Relaxed structures from a DFT study of the reaction C3H9OSi* + H* → C3H10OSi at a full inhibitor layer of (diethylamino)trimethylsilane (bound by SiMe3(NEt2) + H* → SiC3H9* + C4H11N; 2.8 per nm²) on amorphous SiO2 with 4.1 OH per nm²

They can include metastable forms and reference structures, such as a clean host or a free molecule. Learned potentials proposed many of the starting structures, and made any amorphous part.

A slab (C9H34O59Si32), relaxed in r2SCAN+rVV10 with the first 34 atoms held:
134
Lattice="12.0481 0 0 -0.1842 12.0409 0 0 0 30" pbc="T T F"
H 6.495 8.504 6
H 1.397 2.37 6.221
H 5.891 4.253 6.189
H 11.44 11.547 6.235
O 0.269 11.591 6.618
O 0.771 2.226 6.933
O 8.161 3.645 7.092
H 10.633 4.226 7.212
Si 6.606 3.958 7.436
Si 6.571 8.685 7.449
Si 0.771 0.764 7.654
O 7.192 10.182 7.744
H 2.94 4.14 7.884
Si 9.444 3.98 8.027
O 5.941 2.668 8.148
O 7.549 7.546 8.092
O 5.076 8.57 8.086
O 2.237 0.405 8.21
O 6.488 5.182 8.481
O 9.145 0.083 8.704
O 11.695 0.874 8.784
O 9.067 5.368 8.81
O 3.884 10.753 8.875
O 9.703 2.679 8.951
Si 7.654 6.183 8.968
Si 7.948 10.878 9.001
Si 3.326 0.06 9.346
Si 10.2 1.178 9.301
Si 4.285 9.267 9.312
O 8.806 9.659 9.647
O 2.968 8.441 9.835
O 6.863 11.426 10.101
O 5.329 9.28 10.562
O 2.308 11.819 10.685
Si 3.083 4.311 9.332
O 3.139 5.901 9.512
Si 5.375 2.489 9.63
O 4.473 1.153 9.665
O 4.43 3.727 10.015
O 1.864 3.613 10.132
O 6.705 2.576 10.526
O 7.357 6.398 10.551
Si 2.863 7.037 10.596
O 10.444 1.156 10.895
O 1.393 6.763 11.233
Si 9.084 9.468 11.257
O 11.813 3.366 11.514
O 10.54 10.066 11.558
Si 7.72 2.45 11.748
O 9.143 3.241 11.726
Si 1.377 3.352 11.653
O 4.064 7.135 11.691
Si 7.098 11.584 11.719
O 8.973 7.949 11.8
O 8.135 0.895 11.879
Si 10.56 2.433 11.889
Si 7.685 6.973 12.029
Si 5.013 8.438 11.97
Si 1.947 0.312 12.095
O 7.99 10.306 12.119
O 1.984 1.942 12.201
O 0.237 11.901 12.26
O 6.413 7.864 12.546
O 1.82 4.602 12.623
Si 1.178 6.106 12.707
Si 11.326 10.732 12.794
O 5.887 11.769 12.798
O 4.228 9.393 13.021
O 6.916 2.872 13.062
O 8.003 5.836 13.143
O 2.628 11.583 13.21
O 11.717 5.962 13.292
O 10.85 1.965 13.405
O 0.193 9.538 13.388
O 1.847 7.254 13.666
O 10.293 11.429 13.85
Si 3.384 10.389 13.996
Si 1.049 8.531 14.319
Si 10.214 0.897 14.443
Si 7.438 2.407 14.525
Si 5.844 11.895 14.456
O 8.673 1.362 14.588
Si 8.263 5.427 14.716
H 8.683 8.583 14.791
O 2.286 9.494 14.844
Si 11.374 6.241 14.876
O 4.432 11.217 14.929
O 6.202 1.41 15.001
O 7.956 3.851 15.111
O 9.801 5.89 15.062
O 7.022 10.993 15.054
H 1.788 0.4 15.238
O 11.907 7.791 15.198
H 9.733 9.681 15.65
H 1.559 2.093 15.662
O 7.226 6.205 15.685
H 7.225 7.164 15.67
C 8.867 9.03 15.774
O 10.852 0.976 15.903
O 0.21 5.311 15.855
H 5.528 8.456 15.888
C 1.617 1.083 16.073
Si 7.409 10.036 16.337
H -0.117 10.233 16.336
H 2.766 7.085 16.359
H 9.146 8.238 16.472
H 2.498 1.028 16.717
H 2.85 4.009 16.838
C 5.931 8.975 16.763
Si 0.042 0.599 16.93
C 2.107 7.093 17.231
H 1.549 8.03 17.239
H 5.124 9.597 17.156
Si 1.01 5.585 17.295
C -0.148 10.806 17.264
H 6.17 8.221 17.519
H 8.665 11.822 17.472
C 2.118 4.136 17.64
H 1.583 3.197 17.758
H 11.009 10.494 17.812
C 7.874 11.129 17.77
H 0.728 10.522 17.854
H 2.753 7.09 18.114
H 7.021 11.722 18.108
H 11.535 2.571 18.326
H 11.18 6.73 18.406
C 11.724 1.512 18.509
H 2.672 4.324 18.563
H 11.049 4.986 18.635
C 11.753 5.82 18.605
H 8.235 10.548 18.622
H 10.826 1.093 18.971
H 0.49 1.432 19.232
H 0.15 5.924 19.597
